Relaxed structures: P-62m Pd2Ge(10-10) on Fm-3m TaN(100)

2 cells of Pd2Ge(10-10) on 5 of TaN(100), with [0001] along [01-3]; the film is strained by +4.1% and −0.4% in the plane and −2.1% along its normal. The learned potential PET-MAD placed the film on the substrate, for up to three pairs of terminations. DFT then relaxed up to 6 Å on each side of the interface, with the rest of the substrate held and the rest of the film rigid, and the same atoms of each slab alone.

The interface (12 Ge, 30 N, 24 Pd and 30 Ta atoms), relaxed in r2SCAN+rVV10:
96
Lattice="3.1032 6.2063 0 -6.2063 3.1032 0 0 0 38.4" pbc="T T F"
N -3.381 3.003 7.579
N -0.277 3.003 7.579
N -3.381 6.106 7.579
N -0.277 6.106 7.579
N 2.826 6.106 7.579
Ta -1.831 1.448 7.941
Ta -4.934 4.551 7.941
Ta -1.831 4.551 7.941
Ta 1.272 4.551 7.941
Ta -1.831 7.654 7.941
Ta -3.341 3.025 9.866
Ta -0.238 3.025 9.866
Ta -3.341 6.128 9.866
Ta -0.238 6.128 9.866
Ta 2.865 6.128 9.866
N -1.789 1.476 10.117
N -4.892 4.58 10.117
N -1.789 4.58 10.117
N 1.314 4.58 10.117
N -1.789 7.683 10.117
N -3.404 3.011 12.121
N -0.301 3.011 12.121
N -3.404 6.114 12.121
N -0.301 6.114 12.121
N 2.802 6.114 12.121
Ta -1.844 1.462 12.332
Ta -4.947 4.565 12.332
Ta -1.844 4.565 12.332
Ta 1.259 4.565 12.332
Ta -1.844 7.668 12.332
Ta -0.335 3.002 14.333
Ta -3.365 3.173 14.347
Ta -3.354 5.955 14.324
Ta -0.122 6.141 14.369
Ta 2.654 6.137 14.355
N -1.845 7.686 14.429
N 1.3 4.401 14.523
N -5.08 4.524 14.512
N -1.896 1.6 14.646
N -1.673 4.621 14.588
N 2.988 6.148 16.547
N -3.482 6.249 16.523
N -3.411 2.868 16.588
Ta -4.742 4.594 16.645
Ta 1.258 4.805 16.645
N -0.398 6.066 16.609
Ta -1.841 7.543 16.61
N -0.265 3.036 16.665
Ta -1.813 1.361 16.838
Ta -2.006 4.546 16.752
N -4.956 4.609 18.743
N -1.862 7.694 18.713
Ta -0.401 3.044 18.84
N 1.306 4.547 18.775
Ta -3.301 6.009 18.751
Ta 2.778 6.175 18.753
Ta -3.375 3.019 18.888
N -1.741 4.63 18.925
Ta -0.18 6.264 18.987
N -1.824 1.534 19.129
Pd 0.84 4.465 20.977
Pd -0.82 1.132 21.148
Ge -4.702 3.196 21.383
Ge -3.116 6.205 21.439
Pd -2.056 3.689 21.643
Pd -0.559 6.888 21.654
Pd 1.098 2.271 22.874
Pd -3.409 8.302 22.859
Ge -0.076 4.716 23.176
Ge -1.671 1.694 23.326
Pd -3.865 2.819 23.683
Pd -2.305 5.758 23.687
Pd -0.204 0.88 25.116
Pd 1.356 4.07 25.099
Pd 0.051 6.621 25.138
Ge -2.389 7.819 25.137
Pd -1.469 3.487 25.209
Ge -4.025 4.786 25.176
Pd -3.868 2.756 26.645
Pd -2.316 5.859 26.645
Ge -1.604 1.625 27.014
Ge -0.053 4.728 27.014
Pd 1.097 2.209 27.375
Pd 2.649 5.312 27.375
Pd -1.9 3.71 28.467
Pd -0.348 6.813 28.467
Ge -4.688 3.163 28.913
Ge -3.136 6.266 28.913
Pd -0.762 1.202 29.312
Pd 0.789 4.305 29.312
Pd -4.532 5.025 30.492
Pd -2.981 8.128 30.492
Pd -3.144 2.396 30.687
Pd -1.593 5.5 30.687
Ge -0.772 3.149 30.814
Ge 0.779 6.252 30.814

The strained slab of P-62m Pd2Ge(10-10) alone (12 Ge and 24 Pd atoms), relaxed in r2SCAN+rVV10:
36
Lattice="3.1032 6.2063 0 -6.2063 3.1032 0 0 0 23.04" pbc="T T F"
Pd -0.823 1.02 6.699
Pd 0.937 4.541 6.699
Ge -4.638 3.472 6.975
Ge -3.313 6.121 6.975
Pd -2.018 3.817 7.203
Pd -0.524 6.95 7.439
Pd -3.142 8.259 8.31
Pd 0.91 2.353 8.572
Ge -1.665 1.741 8.778
Ge -0.145 4.781 8.778
Pd -3.779 2.984 9.26
Pd -2.408 5.727 9.259
Pd -0.303 0.843 10.648
Pd 1.389 4.229 10.647
Ge -2.34 7.857 10.645
Pd -0.018 6.696 10.657
Pd -1.425 3.521 10.783
Ge -4.144 4.88 10.759
Pd -3.888 2.813 12.199
Pd -2.336 5.916 12.199
Ge -1.625 1.682 12.568
Ge -0.073 4.786 12.568
Pd 1.077 2.266 12.929
Pd 2.628 5.369 12.929
Pd -1.92 3.768 14.022
Pd -0.369 6.871 14.022
Ge -4.708 3.22 14.468
Ge -3.156 6.323 14.468
Pd -0.783 1.26 14.867
Pd 0.769 4.363 14.867
Pd -4.553 5.082 16.047
Pd -3.001 8.185 16.047
Pd -3.165 2.454 16.242
Pd -1.613 5.557 16.242
Ge -0.793 3.206 16.369
Ge 0.759 6.309 16.369

The interface (12 Ge, 30 N, 24 Pd and 30 Ta atoms), relaxed in r2SCAN+rVV10:
96
Lattice="3.1032 6.2063 0 -6.2063 3.1032 0 0 0 38.4" pbc="T T F"
N -3.381 3.003 7.533
N -0.277 3.003 7.533
N -3.381 6.106 7.533
N -0.277 6.106 7.533
N 2.826 6.106 7.533
Ta -1.831 1.448 7.894
Ta -4.934 4.551 7.894
Ta -1.831 4.551 7.894
Ta 1.272 4.551 7.894
Ta -1.831 7.654 7.894
Ta -3.341 3.025 9.82
Ta -0.238 3.025 9.82
Ta -3.341 6.128 9.82
Ta -0.238 6.128 9.82
Ta 2.865 6.128 9.82
N -1.789 1.476 10.071
N -4.892 4.58 10.071
N -1.789 4.58 10.071
N 1.314 4.58 10.071
N -1.789 7.683 10.071
N -3.404 3.011 12.075
N -0.301 3.011 12.075
N -3.404 6.114 12.075
N -0.301 6.114 12.075
N 2.802 6.114 12.075
Ta -1.844 1.462 12.286
Ta -4.947 4.565 12.286
Ta -1.844 4.565 12.286
Ta 1.259 4.565 12.286
Ta -1.844 7.668 12.286
Ta -0.036 0.1 14.271
Ta -3.128 3.183 14.315
Ta -0.04 3.181 14.264
Ta -3.165 6.337 14.291
Ta -0.061 6.373 14.277
N -1.588 4.781 14.469
N 1.456 4.779 14.512
N -1.569 1.622 14.585
N -4.694 4.741 14.569
N -1.606 7.877 14.559
N -3.381 3.13 16.53
N -0.004 3.245 16.523
N -3.131 6.103 16.503
N -0.18 0.172 16.599
Ta -1.69 4.504 16.601
N -0.109 6.261 16.575
Ta -1.704 1.748 16.73
Ta 1.629 4.652 16.669
Ta -1.818 7.783 16.719
Ta -4.811 4.757 16.767
N -1.661 4.794 18.696
Ta 0.015 0.031 18.81
Ta -0.209 3.076 18.764
Ta -3.23 3.271 18.786
N 1.369 4.784 18.783
Ta -3.317 6.342 18.788
Ta -0.095 6.355 18.775
N -1.609 7.839 18.937
N -1.665 1.584 18.979
N -4.767 4.756 19.093
Pd -1.226 0.87 21.115
Pd 0.263 3.999 21.247
Ge -2.17 3.408 21.417
Pd -4.356 4.661 21.433
Ge -0.718 6.325 21.477
Pd -3.019 7.363 21.569
Pd -3.652 2.124 23.031
Ge -5.975 3.281 22.999
Pd -0.785 2.525 23.329
Pd -2.096 5.172 23.314
Pd 0.861 5.744 23.337
Ge -4.525 6.395 23.276
Pd -4.477 4.364 24.694
Pd -2.853 7.605 24.69
Ge -2.222 3.28 25.137
Ge -0.64 6.444 25.128
Pd -0.969 0.762 25.518
Pd 0.583 3.855 25.488
Pd -4.051 2.297 26.57
Pd -2.499 5.4 26.57
Ge 0.884 1.772 26.967
Ge 2.436 4.875 26.967
Pd -1.34 2.882 27.387
Pd 0.212 5.985 27.387
Pd -3.814 4.119 28.724
Pd -2.262 7.222 28.724
Pd -0.535 0.541 28.867
Pd 1.017 3.644 28.867
Ge -2.948 1.746 28.955
Ge -1.396 4.849 28.955
Pd -1.333 2.879 30.423
Pd 0.218 5.982 30.423
Ge -5.29 4.859 30.665
Ge -3.738 7.962 30.665
Pd -4.47 2.503 30.869
Pd -2.918 5.606 30.869

The strained slab of P-62m Pd2Ge(10-10) alone (12 Ge and 24 Pd atoms), relaxed in r2SCAN+rVV10:
36
Lattice="3.1032 6.2063 0 -6.2063 3.1032 0 0 0 23.04" pbc="T T F"
Pd -1.883 0.951 6.742
Pd -0.188 3.987 6.7
Ge -2.601 3.346 6.922
Ge -1.126 6.298 6.923
Pd -4.827 4.453 7.179
Pd -3.347 7.415 7.178
Ge -0.292 0.158 8.559
Pd -4.044 2.034 8.661
Ge 1.265 3.259 8.699
Pd -2.513 5.148 8.833
Pd -1.153 2.556 8.855
Pd 0.377 5.615 8.858
Pd -4.899 4.339 10.2
Pd -3.299 7.541 10.2
Ge -2.653 3.251 10.623
Ge -1.081 6.397 10.624
Pd -1.397 0.711 10.977
Pd 0.195 3.794 11.012
Pd -4.483 2.253 12.059
Pd -2.931 5.356 12.059
Ge 0.452 1.728 12.456
Ge 2.004 4.831 12.456
Pd -1.772 2.838 12.876
Pd -0.221 5.941 12.876
Pd -4.246 4.075 14.214
Pd -2.694 7.178 14.214
Pd -0.967 0.497 14.357
Ge -3.38 1.702 14.444
Pd 0.585 3.6 14.357
Ge -1.829 4.805 14.444
Pd -1.766 2.835 15.912
Pd -0.214 5.938 15.912
Ge 0.484 1.712 16.154
Ge 2.036 4.815 16.154
Pd -4.902 2.459 16.358
Pd -3.35 5.563 16.358

The interface (12 Ge, 30 N, 24 Pd and 30 Ta atoms), relaxed in r2SCAN+rVV10:
96
Lattice="3.1032 6.2063 0 -6.2063 3.1032 0 0 0 38.4" pbc="T T F"
N -3.381 3.003 7.453
N -0.277 3.003 7.453
N -3.381 6.106 7.453
N -0.277 6.106 7.453
N 2.826 6.106 7.453
Ta -1.831 1.448 7.814
Ta -4.934 4.551 7.814
Ta -1.831 4.551 7.814
Ta 1.272 4.551 7.814
Ta -1.831 7.654 7.814
Ta -3.341 3.025 9.739
Ta -0.238 3.025 9.739
Ta -3.341 6.128 9.739
Ta -0.238 6.128 9.739
Ta 2.865 6.128 9.739
N -1.789 1.476 9.99
N -4.892 4.58 9.99
N -1.789 4.58 9.99
N 1.314 4.58 9.99
N -1.789 7.683 9.99
N -3.404 3.011 11.994
N -0.301 3.011 11.994
N -3.404 6.114 11.994
N -0.301 6.114 11.994
N 2.802 6.114 11.994
Ta -1.844 1.462 12.205
Ta -4.947 4.565 12.205
Ta -1.844 4.565 12.205
Ta 1.259 4.565 12.205
Ta -1.844 7.668 12.205
Ta -3.179 2.998 14.209
Ta -0.399 3.001 14.25
Ta 2.846 5.948 14.23
Ta -0.163 6.123 14.205
Ta -3.378 6.268 14.228
N -4.9 4.542 14.292
N -1.828 4.738 14.387
N -1.635 7.694 14.366
N -1.711 1.328 14.482
N 1.161 4.502 14.491
N -3.506 2.984 16.431
N -0.12 3.066 16.482
Ta -1.798 4.338 16.509
Ta -4.916 4.648 16.464
N -3.279 5.982 16.456
N -0.273 6.116 16.48
N 2.856 6.268 16.478
Ta -1.999 7.654 16.495
Ta -1.832 1.58 16.669
Ta 1.459 4.598 16.669
N -4.911 4.553 18.558
N -1.805 4.595 18.591
N -1.781 7.618 18.593
Ta -3.333 2.971 18.696
Ta -0.148 6.023 18.678
Ta -3.451 6.257 18.706
Ta -0.438 2.847 18.792
Ta 2.865 6.083 18.803
N -1.855 1.333 18.873
N 1.186 4.458 18.893
Pd -4.809 2.686 21.219
Ge -2.335 3.241 21.28
Pd 1.688 5.268 21.276
Pd -3.293 5.623 21.301
Ge -0.9 6.458 21.254
Pd -0.016 2.114 21.449
Pd -0.743 4.503 22.725
Pd -2.373 1.257 22.794
Ge -0.116 0.16 23.117
Ge 1.458 3.353 23.112
Pd -2.006 7.007 23.492
Pd -3.43 3.818 23.573
Pd -0.446 2.331 24.637
Pd 1.082 5.414 24.689
Ge -1.606 4.876 25.018
Ge -3.194 1.734 25.054
Pd -5.435 2.879 25.371
Pd -3.871 5.976 25.361
Pd -1.759 1.04 26.928
Ge 0.669 1.765 26.872
Pd -3.037 3.615 26.867
Pd -0.208 4.143 26.928
Ge 2.221 4.868 26.872
Pd -1.485 6.718 26.867
Pd -5.424 2.87 28.332
Pd -3.872 5.973 28.332
Ge -3.195 1.753 28.822
Ge -1.644 4.856 28.822
Pd -0.371 2.285 29.148
Pd 1.181 5.388 29.148
Pd -3.574 3.88 30.203
Pd -2.023 6.983 30.203
Ge -0.053 0.191 30.613
Ge 1.499 3.294 30.613
Pd -2.265 1.294 30.958
Pd -0.713 4.397 30.958

The strained slab of P-62m Pd2Ge(10-10) alone (12 Ge and 24 Pd atoms), relaxed in r2SCAN+rVV10:
36
Lattice="3.1032 6.2063 0 -6.2063 3.1032 0 0 0 23.04" pbc="T T F"
Ge -2.34 3.206 6.744
Ge -0.834 6.333 6.712
Pd -4.758 2.511 6.79
Pd -3.235 5.557 6.79
Pd 0.012 2.031 6.989
Pd 1.579 5.127 6.97
Pd -2.39 1.261 8.231
Pd -0.813 4.414 8.23
Ge -0.109 0.145 8.562
Ge 1.448 3.26 8.563
Pd -3.481 3.777 9.045
Pd -1.986 6.908 9.004
Pd -0.513 2.293 10.142
Pd 1.046 5.393 10.154
Ge -3.227 1.693 10.504
Ge -1.662 4.822 10.504
Pd -5.48 2.842 10.823
Pd -3.932 5.938 10.823
Ge 0.615 1.73 12.339
Pd -3.091 3.58 12.334
Ge 2.167 4.833 12.339
Pd -1.539 6.683 12.334
Pd -1.813 1.005 12.395
Pd -0.262 4.109 12.395
Pd -5.478 2.835 13.799
Pd -3.926 5.938 13.799
Ge -3.249 1.718 14.29
Ge -1.698 4.822 14.29
Pd -0.425 2.25 14.616
Pd 1.127 5.353 14.616
Pd -3.628 3.845 15.67
Pd -2.077 6.948 15.67
Ge -0.107 0.156 16.081
Ge 1.445 3.259 16.081
Pd -2.319 1.259 16.426
Pd -0.767 4.362 16.426
